Relaxed structures: amorphous SiO2/HfO2 with an oxide layer of 50% P and 50% Sn

Each slab has the added oxide between SiO2 below and HfO2 above. Learned potentials melted, quenched and relaxed it. DFT then relaxed only its middle, for up to 12 steps.

A slab (Hf24O114P4Si24Sn4), relaxed in r2SCAN:
170
Lattice="10.5 0 0 0 10.5 0 0 0 30" pbc="T T F"
O 7.487 4.775 5.237
O 4.785 4.361 5.346
O 6.222 2.207 5.509
O 2.153 3.563 5.706
O 9.976 4.324 5.67
O 9.567 6.902 5.702
Si 6.265 3.812 5.795
O 1.538 8.068 5.922
O 0.274 1.742 5.996
Si 8.825 5.439 5.999
O 9.984 9.557 6.091
O 6.051 10.086 6.069
O 8.296 1.01 6.162
Si 0.625 3.317 6.24
Si 3.409 4.463 6.229
O 2.889 5.972 6.25
O 4.306 8.141 6.326
Si 10.488 8.053 6.44
Si 6.728 1.001 6.492
Si 9.77 0.587 6.583
Si 2.859 7.511 6.69
Si 5.507 8.925 7.072
O 6.395 3.799 7.415
O 8.242 5.737 7.486
O 6.797 7.999 7.51
O 0.604 3.731 7.794
O 3.838 4.085 7.763
O 1.617 10.225 8.017
O 6.477 1.127 8.12
O 0.049 7.833 8.091
O 9.853 0.628 8.19
Si 7.15 6.618 8.303
O 2.609 7.785 8.274
Si 5.287 4.387 8.425
O 4.895 9.647 8.39
O 3.868 1.446 8.479
O 5.663 5.964 8.491
Si 0.21 9.563 8.665
Si 2.587 0.612 8.997
Si 5.338 1.705 9.21
Si 0.985 3.206 9.229
Si 3.711 8.699 9.249
O 1.62 1.823 9.529
O 5.434 3.328 9.599
O 7.774 6.732 9.758
O 2.994 9.942 10.031
O 0.12 9.355 10.223
O 4.442 7.769 10.298
O 0.684 4.147 10.413
O 5.24 1.266 10.761
Si 7.844 6.822 11.387
O 9.085 3.2 11.582
O 9.225 7.565 11.667
Si 10.498 8.576 11.707
Si 4.995 7.647 11.842
O 6.603 7.741 11.839
Si 0.132 3.56 11.919
O 1.299 7.625 11.965
O 7.689 5.353 12.077
Si 5.206 2.188 12.18
O 4.577 6.143 12.241
O 0.983 2.275 12.262
O 6.668 2.834 12.322
O 4.219 3.496 12.436
Si 7.917 3.809 12.534
O 4.437 8.852 12.722
O 10.23 9.751 12.739
O 0.129 4.811 12.864
O 2.413 10.462 12.957
O 4.865 1.004 13.204
Si 4.181 4.939 13.257
Si 3.9 10.213 13.44
Sn 0.697 0.755 13.52
Sn 1.12 6.355 13.495
O 2.735 5.323 13.852
O 9.306 1.393 14.013
O 8.335 3.676 14.122
O 5.285 4.884 14.454
O 10.244 7.192 14.479
P 8.812 2.441 14.995
O 3.946 9.921 15.034
O 1.385 1.38 15.261
O 7.098 6.416 15.274
O 10.02 3.007 15.813
P 6.026 5.445 15.759
O 7.73 1.9 15.882
Hf 8.939 7.225 16.034
O 4.882 1.429 16.181
O 8.781 9.126 16.188
O 6.097 9.664 16.225
O 6.771 4.221 16.311
P 4.76 10.384 16.283
P 0.805 2.165 16.49
O 4.996 5.964 16.729
O 1.732 3.151 17.047
O 10.45 6.504 17.097
Sn 6.215 2.521 17.227
O 0.156 1.153 17.427
O 3.926 9.98 17.466
Sn 7.532 9.437 17.713
O 7.846 7.273 17.849
O 2.956 7.253 17.926
O 6.752 0.928 18.28
O 5.328 3.719 18.558
Hf 1.046 6.768 18.625
Hf 4.115 5.832 18.734
O 8.898 4.281 19.007
O 1.262 8.779 19.01
O 9.061 9.832 19.013
O 6.064 9.096 19.118
O 2.204 5.054 19.161
Hf 3.266 9.149 19.185
Hf 0.589 0.327 19.319
O 2.488 0.475 19.464
Hf 8.048 6.033 19.453
O 5.948 6.02 19.65
O 9.904 6.997 19.867
Hf 6.099 0.564 20.23
O 0.432 2.244 20.169
O 3.905 7.351 20.179
O 4.779 1.969 20.534
O 7.421 2.177 20.573
Hf 1.995 3.622 20.615
Hf 5.751 3.666 20.622
Hf 9.14 3.247 20.659
Hf 9.184 8.74 20.725
Hf 5.728 7.972 20.816
O 7.651 7.378 20.945
O 4.492 9.764 20.903
O 3.929 4.53 21.047
O 0.437 4.585 21.186
O 7.598 4.675 21.172
O 7.445 9.91 21.233
O 0.194 10.032 21.156
O 2.243 3.438 22.802
O 5.745 3.435 22.8
O 9.24 3.437 22.799
O 2.247 8.688 22.806
O 5.74 8.686 22.799
O 9.242 8.686 22.802
O 2.243 0.716 22.998
O 5.741 0.714 22.999
O 9.242 0.713 22.996
O 2.243 5.966 22.996
O 5.743 5.963 22.994
O 9.243 5.965 22.997
Hf 0.492 4.853 23.284
Hf 3.992 4.851 23.282
Hf 7.492 4.851 23.283
Hf 0.492 10.103 23.287
Hf 3.991 10.101 23.288
Hf 7.49 10.102 23.284
Hf 2.242 2.189 24.386
Hf 5.742 2.189 24.387
Hf 9.241 2.189 24.384
Hf 2.244 7.437 24.388
Hf 5.743 7.438 24.384
Hf 9.243 7.438 24.387
O 0.491 1.044 24.811
O 3.99 1.042 24.813
O 7.492 1.043 24.809
O 0.489 3.485 24.758
O 3.993 3.484 24.758
O 7.492 3.486 24.76
O 0.493 6.292 24.811
O 3.994 6.29 24.809
O 7.493 6.293 24.808
O 0.491 8.734 24.762
O 3.996 8.733 24.764
O 7.49 8.735 24.759

A slab (Hf24O114P4Si24Sn4), relaxed in r2SCAN:
170
Lattice="10.5 0 0 0 10.5 0 0 0 30" pbc="T T F"
O 8.751 1.072 5.286
O 0.899 1.515 5.403
O 9.747 3.645 5.493
O 7.981 8.925 5.563
O 6.188 0.344 5.763
O 3.649 1.097 5.818
O 9.071 6.394 5.77
Si 9.928 2.061 5.873
Si 7.746 10.481 6.003
O 7.373 4.471 6.142
Si 8.949 4.845 6.275
Si 2.13 1.106 6.401
Si 8.864 7.868 6.445
O 10.311 8.581 6.524
Si 5.07 1.144 6.616
O 5.533 2.681 6.782
O 1.906 10.106 6.978
Si 6.373 3.944 7.293
O 9.815 1.931 7.502
O 2.064 2.247 7.534
O 8.029 0.079 7.609
O 5.334 5.141 7.634
Si 0.784 9.171 7.661
O 9.45 4.824 7.832
O 8.181 7.773 7.93
O 4.922 0.519 8.116
O 1.421 7.861 8.347
Si 9.256 0.728 8.441
O 7.304 3.575 8.586
O 10.433 10.126 8.673
O 3.167 4.187 8.783
Si 4.35 5.271 8.902
Si 2.384 2.801 8.998
O 3.718 6.763 8.982
Si 8.508 4.519 9.124
Si 4.747 1.065 9.611
Si 2.332 7.342 9.619
Si 7.952 7.498 9.578
O 7.967 5.904 9.705
O 3.277 1.704 9.768
O 1.035 2.969 9.809
O 8.668 1.128 9.867
O 5.319 4.924 10.124
O 5.743 2.155 10.301
O 9.211 3.815 10.366
O 6.561 7.895 10.397
O 9.145 8.125 10.508
O 4.968 10.247 10.486
O 1.618 6.207 10.572
O 2.7 8.502 10.684
Si 0.043 3.227 11.031
Si 8.772 1.167 11.483
O 3.259 4.41 11.626
Si 4.799 4.893 11.635
O 0.548 9.566 11.609
O 10.191 1.867 11.834
Si 6.085 2.324 11.89
Si 1.903 5.272 11.895
Si 5.987 7.641 11.927
Si 9.591 8.909 11.876
Si 2.083 9.282 11.982
O 7.652 2.121 12.124
O 0.667 4.262 12.067
O 4.853 6.456 12.065
O 8.589 10.181 12.074
Si 4.644 10.339 12.06
O 3.048 0.064 12.185
O 5.672 3.797 12.429
O 5.246 8.939 12.609
O 5.317 1.154 12.718
O 7.184 7.155 12.867
O 2.079 5.878 13.349
O 9.702 8.101 13.278
O 2.157 8.627 13.442
Sn 2.988 7.206 14.411
Sn 8.271 7.437 14.429
O 9.045 5.452 14.551
O 4.858 6.9 14.814
O 3.232 1.102 14.974
O 6.742 4.368 15.129
O 7.591 8.943 15.541
P 8.08 4.934 15.622
O 5.835 0.712 15.812
O 0.155 0.506 15.862
O 1.947 6.93 16.017
P 4.313 0.758 16.111
Sn 1.779 1.847 16.125
Hf 5.439 5.597 16.234
O 7.613 6.319 16.243
O 3.728 4.725 16.271
O 4.008 9.786 16.516
O 8.68 3.997 16.681
Sn 6.027 9.204 16.668
O 1.133 3.451 16.903
O 3.945 1.859 17.142
Hf 2.047 5.375 17.157
O 5.273 7.401 17.303
P 0.201 10.397 17.317
O 0.789 9 17.362
O 1.307 0.883 17.915
O 6.032 4.303 17.93
O 9.441 10.484 18.16
Hf 7.96 3.365 18.494
O 0.619 5.937 18.539
O 2.824 4.205 18.727
O 3.069 6.698 18.724
O 5.83 9.773 18.687
Hf 4.651 3.098 18.888
O 6.453 2.02 19.062
O 9.746 2.346 19.066
O 9.538 7.701 19.145
Hf 1.342 7.983 19.097
Hf 1.247 2.885 19.227
O 6.939 7.573 19.226
Hf 4.787 7.877 19.204
O 2.976 1.88 19.466
O 3.191 9.11 19.476
O 8.531 4.684 19.7
P 8.226 7.959 19.89
O 0.825 9.65 20.181
Hf 6.467 0.427 20.337
Hf 9.788 0.545 20.29
Hf 10.077 5.706 20.369
O 8.159 9.447 20.377
Hf 2.692 0.251 20.525
Hf 3.049 5.385 20.508
O 4.505 4.059 20.573
O 1.079 4.302 20.638
O 4.662 0.871 20.929
O 0.999 1.549 20.904
O 1.25 6.948 20.903
O 4.47 6.893 20.895
O 8.11 1.453 20.962
O 8.415 6.97 21.052
O 2.886 0.342 22.603
O 6.39 0.341 22.603
O 9.885 0.347 22.605
O 2.884 5.59 22.608
O 6.385 5.592 22.605
O 9.892 5.598 22.61
O 2.887 2.868 22.8
O 6.389 2.868 22.799
O 9.887 2.875 22.796
O 2.887 8.117 22.802
O 6.389 8.118 22.8
O 9.889 8.124 22.799
Hf 1.135 1.757 23.085
Hf 4.637 1.755 23.087
Hf 8.139 1.756 23.089
Hf 1.137 7.005 23.094
Hf 4.637 7.004 23.091
Hf 8.139 7.007 23.09
Hf 2.886 4.34 24.191
Hf 6.388 4.339 24.189
Hf 9.888 4.341 24.191
Hf 2.888 9.591 24.188
Hf 6.389 9.591 24.188
Hf 9.888 9.593 24.189
O 1.136 0.386 24.558
O 4.637 0.383 24.56
O 8.136 0.384 24.564
O 1.135 3.192 24.615
O 4.638 3.191 24.613
O 8.139 3.192 24.617
O 1.138 5.634 24.57
O 4.636 5.633 24.563
O 8.135 5.633 24.561
O 1.138 8.445 24.618
O 4.638 8.443 24.614
O 8.139 8.442 24.616

A slab (Hf24O114P4Si24Sn4), relaxed in r2SCAN:
170
Lattice="10.5 0 0 0 10.5 0 0 0 31" pbc="T T F"
O 8.5 3.417 5.44
O 6.526 1.433 5.958
Si 7.221 2.867 6.359
O 3.839 0.305 6.528
O 5.876 3.805 6.572
Si 9.366 3.855 6.829
Si 5.399 0.698 6.924
O 0.466 3.497 7.049
O 9.153 5.465 6.982
O 6.089 9.77 7.192
O 1.533 9.385 7.379
Si 2.679 0.043 7.676
O 8.234 2.994 7.712
O 3.312 3.668 7.673
O 7.688 7.738 7.77
O 1.906 1.447 7.907
Si 4.943 3.433 7.883
Si 1.785 3.06 7.974
O 5.182 1.82 8.115
Si 8.811 6.591 8.102
O 10.291 7.312 8.295
Si 6.584 8.789 8.36
Si 1.046 8.331 8.558
O 2.461 7.602 9.001
O 5.242 8.067 8.982
O 3.459 9.999 9.022
O 5.672 4.279 9.063
O 8.081 5.749 9.3
O 7.314 9.8 9.408
O 1.367 3.552 9.471
Si 3.756 8.474 9.553
O 0.505 9.265 9.772
Si 6.808 5.048 9.996
O 7.351 1.435 10.706
Si 1.391 2.612 10.835
O 7.59 3.926 10.825
O 0.474 1.246 10.852
Si 7.505 10.359 10.887
Si 0.084 10.155 11.047
O 6.23 6.105 11.089
O 2.887 2.041 11.22
O 3.682 8.325 11.173
O 8.999 10.018 11.377
Si 6.929 2.69 11.569
O 5.329 2.948 11.592
O 0.871 3.771 11.841
O 6.351 9.885 11.903
O 0.432 6.608 12.235
Si 4.072 2.265 12.325
O 0.762 9.407 12.311
Si 0.331 5.047 12.681
Si 6.217 6.38 12.712
O 9.253 4.839 12.812
Si 3.693 7.932 12.772
O 7.616 2.664 13.05
O 4.619 6.61 13.005
Si 0.653 7.997 13.13
O 4.736 1.049 13.171
O 7.162 7.581 13.224
O 3.369 3.291 13.344
Si 5.607 10.161 13.33
O 6.723 5.038 13.5
O 2.247 7.769 13.493
Si 8.054 4.137 13.585
O 4.435 9.101 13.586
O 1.196 4.832 14.059
O 9.964 8.154 14.262
Si 2.36 3.79 14.46
O 6.706 10.056 14.537
Sn 8.001 8.485 14.842
O 8.776 3.917 15.057
O 1.742 2.549 15.278
O 3.396 4.678 15.407
O 1.936 6.765 16.096
O 6.711 4.409 16.233
O 7.493 7.132 16.175
O 7.682 2.077 16.275
P 7.958 3.564 16.328
P 3.185 5.828 16.379
O 4.425 6.683 16.439
O 0.438 0.577 16.461
Si 1.559 1.697 16.634
O 8.362 9.774 16.586
O 5.296 1.724 16.849
O 2.933 0.814 16.924
Sn 6.215 6.123 17.255
Hf 6.998 0.591 17.496
O 8.785 3.904 17.588
P 4.242 1.036 17.696
O 2.694 5.202 17.733
O 1.351 2.683 17.888
Sn 9.968 10.136 17.866
O 4.921 10.156 17.938
Sn 1.289 6.71 18.035
O 5.264 4.697 18.253
O 0.973 8.6 18.253
O 8.773 1.161 18.44
O 3.927 1.905 18.958
O 6.173 7.172 18.97
O 8.803 8.914 19.01
O 6.655 2.016 19.268
Hf 8.516 2.958 19.405
O 0.546 5.513 19.41
Hf 1.693 3.549 19.61
O 3.178 7.444 19.581
O 6.661 10.008 19.631
O 0.409 0.065 19.702
Hf 5.239 3.551 19.757
Hf 5.114 8.668 19.844
O 7.189 4.431 19.973
O 3.4 9.97 20.014
O 3.396 4.467 20.098
O 10.334 3.016 20.243
Hf 1.735 8.862 20.266
P 8.884 8.66 20.49
O 10.255 7.957 20.667
O 1.963 2.055 20.989
O 7.837 7.699 20.953
Hf 6.777 0.781 21.118
Hf 6.877 5.951 21.234
Hf 0.041 1.2 21.312
O 8.525 1.799 21.25
Hf 3.471 6.113 21.263
O 5.152 7.238 21.338
Hf 3.518 0.855 21.44
O 5.153 1.982 21.36
Hf 0.13 6.072 21.506
O 8.854 9.855 21.501
O 1.816 7.272 21.645
O 5.252 4.754 21.689
O 5.228 9.932 21.747
O 1.583 4.738 21.759
O 8.783 5.289 21.798
O 1.64 10.173 21.851
O 3.463 3.028 23.38
O 6.96 3.032 23.383
O 10.466 3.036 23.379
O 3.465 8.28 23.371
O 6.964 8.284 23.376
O 10.464 8.285 23.38
O 3.466 0.307 23.574
O 6.966 0.311 23.569
O 10.466 0.312 23.566
O 3.464 5.554 23.568
O 6.966 5.559 23.57
O 10.463 5.563 23.577
Hf 1.711 4.444 23.862
Hf 5.214 4.439 23.861
Hf 8.715 4.446 23.864
Hf 1.715 9.694 23.858
Hf 5.216 9.693 23.858
Hf 8.716 9.695 23.858
Hf 3.465 1.777 24.965
Hf 6.966 1.777 24.964
Hf 10.466 1.779 24.96
Hf 3.466 7.027 24.955
Hf 6.965 7.03 24.959
Hf 10.465 7.033 24.965
O 1.711 3.071 25.337
O 5.21 3.072 25.34
O 8.717 3.071 25.334
O 1.717 8.323 25.331
O 5.214 8.322 25.33
O 8.714 8.324 25.332
O 1.713 0.629 25.387
O 5.218 0.63 25.386
O 8.716 0.629 25.386
O 1.717 5.882 25.388
O 5.215 5.881 25.382
O 8.712 5.882 25.393

A slab (Hf24O114P4Si24Sn4), relaxed in r2SCAN:
170
Lattice="10.5 0 0 0 10.5 0 0 0 29" pbc="T T F"
O 1.021 2.878 5.036
O 8.848 3.365 5.016
O 9.662 0.844 5.167
O 3.728 3.622 5.202
O 1.872 5.429 5.223
O 8.555 5.945 5.246
O 8.934 8.699 5.164
O 5.6 1.878 5.504
O 6.349 4.383 5.498
Si 10.038 2.383 5.556
Si 2.183 3.877 5.632
Si 7.954 4.515 5.762
Si 5.149 3.364 5.95
O 3.03 7.819 5.85
Si 8.817 10.15 5.898
Si 9.135 7.288 5.965
O 4.617 9.996 6.019
O 7.244 10.468 6.015
O 0.26 7.228 6.143
Si 1.817 6.752 6.178
Si 5.798 0.552 6.395
Si 4.233 8.568 6.685
O 5.679 7.827 6.88
O 10.024 2.492 7.184
O 2.139 3.711 7.253
O 8.223 7.359 7.324
O 8.171 4.303 7.378
O 9.385 9.998 7.4
O 4.959 3.397 7.578
O 2.187 6.271 7.69
O 5.723 0.973 7.977
Si 6.803 7.678 8.049
Si 9.48 3.697 8.126
O 0.044 4.913 8.229
O 3.749 8.803 8.199
O 1.15 9.013 8.197
Si 1.66 4.864 8.285
Si 5.333 2.367 8.733
Si 10.202 9.527 8.681
O 6.237 6.52 9.027
O 6.973 8.999 8.973
Si 2.499 9.315 9.005
O 2.661 0.39 9.129
O 10.403 0.36 9.615
O 6.556 2.918 9.635
O 9.633 2.927 9.581
O 4.05 2.419 9.7
O 9.409 8.496 9.662
O 2.05 4.702 9.87
Si 2.981 1.4 10.327
Si 7.935 8.847 10.296
Si 10.472 1.768 10.383
O 2.422 8.599 10.417
O 1.559 2.123 10.643
Si 6.049 6.663 10.632
Si 6.652 3.631 11.083
O 4.574 7.181 11.093
O 7.964 10.191 11.134
O 6.238 5.176 11.17
O 7.246 7.636 11.155
O 3.715 0.614 11.542
Si 1.88 4.88 11.511
Si 3.072 7.635 11.499
O 8.082 3.31 11.65
O 2.012 6.474 11.773
O 9.94 1.618 11.96
O 5.467 3.017 12.039
O 0.48 4.348 12.167
O 3.229 4.36 12.29
O 3.104 8.557 12.824
Sn 8.632 0.324 12.871
Sn 4.993 1.066 12.948
Sn 9.416 3.426 13.098
Si 4.458 3.777 13.138
O 6.859 0.997 13.26
O 9.404 9.054 13.442
O 7.915 5.159 13.605
O 3.979 2.443 13.889
O 5.413 4.745 14.034
P 3.207 9.314 14.135
O 4.625 9.985 14.145
O 2.124 10.344 14.285
O 9.09 1.744 14.445
O 6.248 7.029 14.396
P 6.719 5.574 14.497
O 0.692 7.954 14.924
P 9.79 8.573 14.896
O 3.511 8.233 15.201
O 1.143 2.715 15.449
O 8.791 7.596 15.46
O 7.082 9.916 15.558
O 9.848 9.942 15.661
Hf 5.714 8.579 15.835
O 7.096 5.258 15.929
Hf 0.954 0.816 16.001
O 6.375 2.235 16.059
Sn 8.077 0.986 16.221
O 2.348 5.682 16.22
O 3.872 3.015 16.311
Hf 1.956 7.573 16.57
Hf 2.063 3.844 16.792
O 2.04 9.765 16.765
P 5.197 2.671 16.964
O 9.877 1.298 17.293
O 9.714 5.184 17.258
Hf 8.213 6.482 17.26
O 6.162 7.377 17.398
O 4.708 9.381 17.374
O 5.579 3.924 17.728
O 0.48 7.714 17.799
O 4.866 1.435 17.884
O 1.856 1.549 17.872
O 7.573 0.481 18.116
O 8.489 8.325 18.067
Hf 3.175 10.434 18.277
O 1.376 4.192 18.576
O 2.975 7.877 18.599
Si 8.129 9.606 18.895
O 7.786 5.457 18.99
Hf 10.056 4.691 19.138
Hf 5.192 8.116 19.127
Hf 0.236 1.148 19.241
O 1.539 10.016 19.513
Hf 6.071 1.245 19.628
Hf 6.108 4.472 19.591
Hf 1.171 7.999 19.572
O 7.229 2.77 19.701
O 6.767 9.461 19.743
O 9.441 10.079 19.786
O 9.875 2.78 19.919
O 4.929 6.275 19.875
O 4.335 9.957 19.916
O 10.27 6.465 19.988
O 4.722 2.807 20.05
O 0.51 1.102 21.6
O 5.763 1.105 21.62
O 0.511 4.597 21.604
O 5.761 4.603 21.619
O 0.511 8.103 21.602
O 5.764 8.099 21.618
O 3.235 1.101 21.807
O 8.482 1.098 21.804
O 3.237 4.597 21.81
O 8.482 4.6 21.797
O 3.238 8.102 21.809
O 8.483 8.098 21.794
Hf 4.353 2.849 22.105
Hf 9.6 2.849 22.082
Hf 9.601 6.349 22.082
Hf 4.354 6.351 22.102
Hf 9.599 9.848 22.081
Hf 4.352 9.852 22.102
Hf 1.759 1.099 23.19
Hf 7.018 1.097 23.201
Hf 1.763 4.596 23.192
Hf 7.019 4.598 23.199
Hf 1.762 8.1 23.19
Hf 7.02 8.096 23.197
O 0.468 2.848 23.557
O 2.91 2.846 23.626
O 8.166 2.85 23.615
O 5.724 2.853 23.579
O 0.469 6.35 23.556
O 2.909 6.349 23.619
O 8.167 6.349 23.613
O 5.723 6.35 23.578
O 2.908 9.849 23.623
O 8.166 9.843 23.615
O 0.467 9.854 23.555
O 5.722 9.852 23.573

A slab (Hf24O114P4Si24Sn4), relaxed in r2SCAN:
170
Lattice="10.5 0 0 0 10.5 0 0 0 30" pbc="T T F"
O 0.058 4.29 5.192
O 0.013 8.662 5.184
O 9.067 2.102 5.3
O 8.322 10.027 5.263
O 1.52 6.485 5.434
O 8.272 7.332 5.457
O 2.578 8.879 5.523
O 6.614 1.457 5.581
O 2.605 4.09 5.557
O 8.034 4.657 5.654
Si 9.034 8.709 5.833
Si 8.101 0.973 5.936
Si 9.26 3.594 5.861
Si 1.323 4.971 5.931
Si 1.286 8.006 5.912
O 4.821 10.1 5.947
O 4.25 2.17 6.041
O 4.728 7.453 6.078
Si 5.319 1.043 6.437
O 4.949 4.838 6.379
Si 3.943 8.838 6.374
Si 3.852 3.66 6.469
Si 8.076 6.075 6.461
Si 5.199 6.271 7.084
O 6.773 6.34 7.345
O 9.481 3.463 7.478
O 9.29 6.03 7.542
O 1.049 8.034 7.525
O 9.126 8.83 7.458
O 8.233 0.871 7.559
O 1.112 4.947 7.559
O 5.707 0.946 8.027
O 3.523 3.583 8.029
O 3.565 8.89 7.953
Si 10.117 4.784 8.182
O 4.507 6.543 8.531
Si 10.39 8.672 8.46
Si 7.152 0.854 8.778
O 1.491 1.993 8.806
O 0.369 10.155 8.928
Si 3.859 7.903 9.199
Si 2.763 2.955 9.266
Si 0.614 1.005 9.711
O 7.314 2.199 9.677
O 10.062 7.764 9.73
O 10.005 4.614 9.758
O 7.388 10.085 9.774
O 3.813 2.051 10.091
O 2.588 7.431 10.092
O 2.26 4.157 10.2
O 4.71 8.871 10.185
O 0.182 1.318 11.133
Si 7.364 2.373 11.296
Si 9.87 7.672 11.346
Si 9.666 4.607 11.353
Si 7.605 9.907 11.414
O 8.394 3.603 11.628
Si 4.258 2.034 11.654
O 9.334 6.171 11.71
Si 2.382 7.343 11.713
O 8.819 8.861 11.729
Si 4.663 9.388 11.742
O 5.803 2.587 11.821
Si 2.148 4.279 11.81
O 7.869 0.946 11.9
O 4.145 0.431 11.998
O 0.862 7.862 12.005
O 0.539 4.141 12.142
O 6.248 9.331 12.11
O 2.582 5.801 12.206
O 3.185 3.097 12.385
O 3.562 8.303 12.381
O 5.25 5.03 13.409
O 5.741 6.284 13.923
Sn 10.131 1.893 14.324
O 8.454 0.614 14.501
O 8.867 3.611 14.505
O 4.774 9.427 14.613
O 5.112 1.73 14.741
Sn 5.397 3.619 14.837
Sn 4.528 7.533 14.925
O 2.546 7.275 14.976
O 2.511 1.957 15.6
O 8.613 5.897 15.624
Hf 3.909 0.365 15.679
O 3.724 4.21 15.738
O 0.245 8.005 15.714
P 8.44 4.368 15.774
O 2.194 9.637 15.759
P 8.333 0.114 15.939
O 6.912 4.107 16.001
P 1.737 8.181 15.976
O 8.183 9.082 15.989
P 2.694 3.252 16.419
O 1.379 4.002 16.523
O 9.674 0.608 16.605
O 7.125 0.701 16.643
O 5.29 7.225 16.676
Hf 9.037 7.462 16.846
O 9.228 3.883 16.973
O 2.056 7.719 17.395
O 4.515 0.111 17.515
O 3.311 2.806 17.763
O 10.346 6.414 18.044
Hf 0.313 4.432 18.328
O 7.687 6.915 18.332
O 9.687 8.988 18.367
Hf 0.002 0.551 18.545
Hf 6.177 0.701 18.486
Sn 5.727 7.714 18.479
O 0.671 2.39 18.567
O 2.326 5.176 18.747
O 6.438 2.591 18.805
O 1.639 9.83 18.895
Hf 0.837 7.891 19.064
O 6.803 9.284 19.108
O 8.397 0.845 19.154
O 3.903 8.129 19.433
O 9.032 4.399 19.475
Hf 2.646 3.064 19.679
O 5.614 6.248 19.786
Hf 7.934 2.758 20.01
Hf 3.48 6.092 20.073
Hf 7.925 5.945 20.187
Hf 8.554 9.424 20.243
Hf 3.3 10.025 20.172
O 5.068 0.501 20.289
O 2.402 1.334 20.521
O 1.041 4.072 20.463
O 4.095 4.097 20.508
O 9.451 7.648 20.545
O 10.23 0.026 20.551
O 1.635 7.11 20.74
O 6.915 4.293 20.944
O 7.22 1.707 21.594
O 9.687 2.348 21.73
O 2.191 9.715 21.813
O 9.456 5.537 21.91
O 7.237 6.619 21.967
O 7.409 9.45 22.023
O 3.82 5.833 22.083
O 4.724 9.207 22.164
Hf 0.327 4.002 22.329
Hf 5.311 4.315 22.35
Hf 5.753 0.553 22.432
Hf 0.613 0.657 22.364
O 4.617 2.393 22.505
Hf 0.219 7.264 22.586
O 10.261 9.232 22.701
O 1.64 2.553 22.856
Hf 5.891 7.736 23.112
Hf 8.311 2.238 23.274
O 1.255 5.459 23.335
O 6.944 3.733 23.396
Hf 8.1 5.546 23.492
Hf 3.099 9.373 23.567
Hf 8.484 9.517 23.733
O 5.821 5.809 23.798
O 1.803 7.786 23.793
O 7.133 0.694 23.94
O 9.632 0.788 23.885
Hf 3.226 2.143 23.937
O 9.407 3.926 23.917
Hf 3.109 6.046 23.898
O 9.183 7.206 23.978
O 1.904 0.435 24.097
O 4.417 0.454 24.058
O 4.188 7.759 24.331
O 3.557 4.093 24.412
O 6.95 8.494 24.505
